Relaxed structures: CuAl2AsSe2

Films of CuAl2AsSe2 with (100) faces were cut to different thicknesses. Each has the bulk's composition, and bare surfaces. Indices refer to the conventional cell of the ordered crystal (I-4m2). The in-plane lattice was held at the bulk's, and all atoms relaxed.

CuAl2AsSe2 (I-4m2), relaxed in PBEsol:
{"group": "I-4m2", "cell": {"a": 3.947, "c": 16.787}, "sites": [["Al", "4e", 0, 0, 0.3351], ["As", "2c", 0, 0.5, 0.25], ["Cu", "2a", 0, 0, 0], ["Se", "4f", 0, 0.5, 0.58]]}

The (100) surface of CuAl2AsSe2 (I-4m2), 3.9 Å film, relaxed in r2SCAN:
12
Lattice="3.9549 0 0 0 16.9028 0 0 0 14.9737" pbc="T T F"
Se 0 15.235 5.325
Al 1.977 14.614 6.541
As 0 4.342 6.886
Se 0 9.279 6.959
Cu 0 16.823 7.068
Al 1.977 3.093 7.472
Al 0 11.545 7.502
Cu 1.977 8.371 7.906
Se 1.977 0.828 8.014
As 1.977 12.794 8.088
Al 0 6.162 8.433
Se 1.977 6.783 9.649

The (100) surface of CuAl2AsSe2 (I-4m2), 3.9 Å film, relaxed in PBEsol:
12
Lattice="3.9473 0 0 0 16.787 0 0 0 14.9737" pbc="T T F"
Se 0 15.096 5.324
Al 1.974 14.601 6.626
As 0 4.328 6.819
Se 0 9.177 6.969
Cu 0 16.667 7.063
Al 1.974 3.082 7.454
Al 0 11.476 7.519
Cu 1.974 8.273 7.91
Se 1.974 0.783 8.005
As 1.974 12.722 8.155
Al 0 6.208 8.348
Se 1.974 6.702 9.65

The (100) surface of CuAl2AsSe2 (I-4m2), 5.9 Å film, relaxed in r2SCAN:
18
Lattice="3.9549 0 0 0 16.9028 0 0 0 16.9475" pbc="T T F"
Se 0 15.512 6.163
As 0 4.134 6.261
Se 0 9.897 6.417
Al 1.977 2.984 6.95
Cu 1.977 8.813 7.134
Al 1.977 14.508 7.068
Se 1.977 1.086 8.474
Al 0 5.318 8.474
Se 1.977 6.797 8.474
Al 0 11.031 8.474
As 1.977 12.566 8.474
Cu 0 16.308 8.474
Cu 1.977 8.813 9.814
Al 1.977 14.508 9.879
Al 1.977 2.984 9.997
Se 0 9.897 10.531
As 0 4.134 10.686
Se 0 15.512 10.784

The (100) surface of CuAl2AsSe2 (I-4m2), 5.9 Å film, relaxed in PBEsol:
18
Lattice="3.9473 0 0 0 16.787 0 0 0 16.9475" pbc="T T F"
Se 0 15.442 6.173
As 0 4.107 6.25
Se 0 9.818 6.392
Al 1.974 2.967 6.988
Al 1.974 14.398 7.055
Cu 1.974 8.785 7.163
Se 1.974 1.013 8.474
Al 0 5.27 8.474
Se 1.974 6.772 8.474
Al 0 10.903 8.474
As 1.974 12.462 8.474
Cu 0 16.218 8.474
Cu 1.974 8.785 9.784
Al 1.974 14.398 9.893
Al 1.974 2.967 9.96
Se 0 9.818 10.555
As 0 4.107 10.697
Se 0 15.442 10.775

The (100) surface of CuAl2AsSe2 (I-4m2), 7.9 Å film, relaxed in r2SCAN:
24
Lattice="3.9549 0 0 0 16.9028 0 0 0 18.9212" pbc="T T F"
As 0 3.937 6.135
Se 0 10.01 6.294
Se 0 15.561 6.388
Al 1.977 2.894 7.032
Cu 1.977 8.972 6.978
Al 1.977 14.628 7.372
Al 0 5.415 8.085
Se 1.977 6.89 8.178
Al 0 11.184 8.273
Cu 0 16.556 8.625
Se 1.977 1.182 8.693
As 1.977 12.637 8.679
As 0 4.186 10.242
Se 0 9.634 10.228
Cu 1.977 8.105 10.296
Al 1.977 2.733 10.648
Se 0 15.342 10.743
Al 1.977 13.866 10.837
Al 0 6.177 11.55
Cu 0 0.52 11.944
Al 0 11.346 11.89
Se 1.977 7.11 12.533
Se 1.977 1.559 12.627
As 1.977 12.389 12.787

The (100) surface of CuAl2AsSe2 (I-4m2), 7.9 Å film, relaxed in PBEsol:
24
Lattice="3.9473 0 0 0 16.787 0 0 0 18.9212" pbc="T T F"
As 0 3.882 6.117
Se 0 9.9 6.276
Se 0 15.494 6.402
Cu 1.974 8.925 7.011
Al 1.974 2.868 7.083
Al 1.974 14.655 7.509
Al 0 5.343 8.08
Se 1.974 6.845 8.177
Al 0 11.103 8.25
Cu 0 16.422 8.639
Se 1.974 1.129 8.735
As 1.974 12.549 8.675
As 0 4.156 10.246
Se 0 9.523 10.186
Cu 1.974 8.028 10.282
Al 1.974 2.709 10.671
Se 0 15.238 10.744
Al 1.974 13.736 10.841
Al 0 6.261 11.413
Al 0 11.262 11.838
Cu 0 0.532 11.91
Se 1.974 7.101 12.519
Se 1.974 1.507 12.645
As 1.974 12.276 12.804

The (100) surface of CuAl2AsSe2 (I-4m2), 9.9 Å film, relaxed in r2SCAN:
30
Lattice="3.9549 0 0 0 16.9028 0 0 0 20.8949" pbc="T T F"
Se 0 15.557 6.099
As 0 4.177 6.276
Se 0 9.887 6.426
Al 1.977 3.092 7.065
Al 1.977 14.671 7.13
Cu 1.977 8.869 7.159
Cu 0 16.557 8.304
Al 0 5.475 8.372
Al 0 11.158 8.365
As 1.977 12.651 8.411
Se 1.977 1.156 8.503
Se 1.977 6.91 8.499
Al 1.977 2.647 10.447
As 0 4.086 10.447
Cu 1.977 8.416 10.447
Se 0 9.879 10.447
Al 1.977 13.93 10.447
Se 0 15.394 10.447
Se 1.977 1.156 12.392
Se 1.977 6.91 12.396
Al 0 5.475 12.523
Al 0 11.158 12.53
As 1.977 12.651 12.484
Cu 0 16.557 12.591
Cu 1.977 8.869 13.736
Al 1.977 3.092 13.829
Al 1.977 14.671 13.765
Se 0 9.887 14.469
As 0 4.177 14.619
Se 0 15.557 14.796

The (100) surface of CuAl2AsSe2 (I-4m2), 9.9 Å film, relaxed in PBEsol:
30
Lattice="3.9473 0 0 0 16.787 0 0 0 20.8949" pbc="T T F"
Se 0 15.493 6.108
As 0 4.147 6.28
Se 0 9.784 6.424
Al 1.974 3.087 7.142
Cu 1.974 8.835 7.218
Al 1.974 14.666 7.219
Cu 0 16.421 8.327
Al 0 5.436 8.377
Al 0 11.068 8.362
As 1.974 12.559 8.381
Se 1.974 1.09 8.517
Se 1.974 6.882 8.527
Al 1.974 2.599 10.447
As 0 4.042 10.447
Cu 1.974 8.376 10.447
Se 0 9.787 10.447
Al 1.974 13.782 10.447
Se 0 15.267 10.447
Se 1.974 1.09 12.378
Se 1.974 6.882 12.368
Al 0 5.436 12.518
Al 0 11.068 12.533
As 1.974 12.559 12.514
Cu 0 16.421 12.568
Cu 1.974 8.835 13.677
Al 1.974 14.666 13.676
Al 1.974 3.087 13.753
Se 0 9.784 14.47
As 0 4.147 14.615
Se 0 15.493 14.787
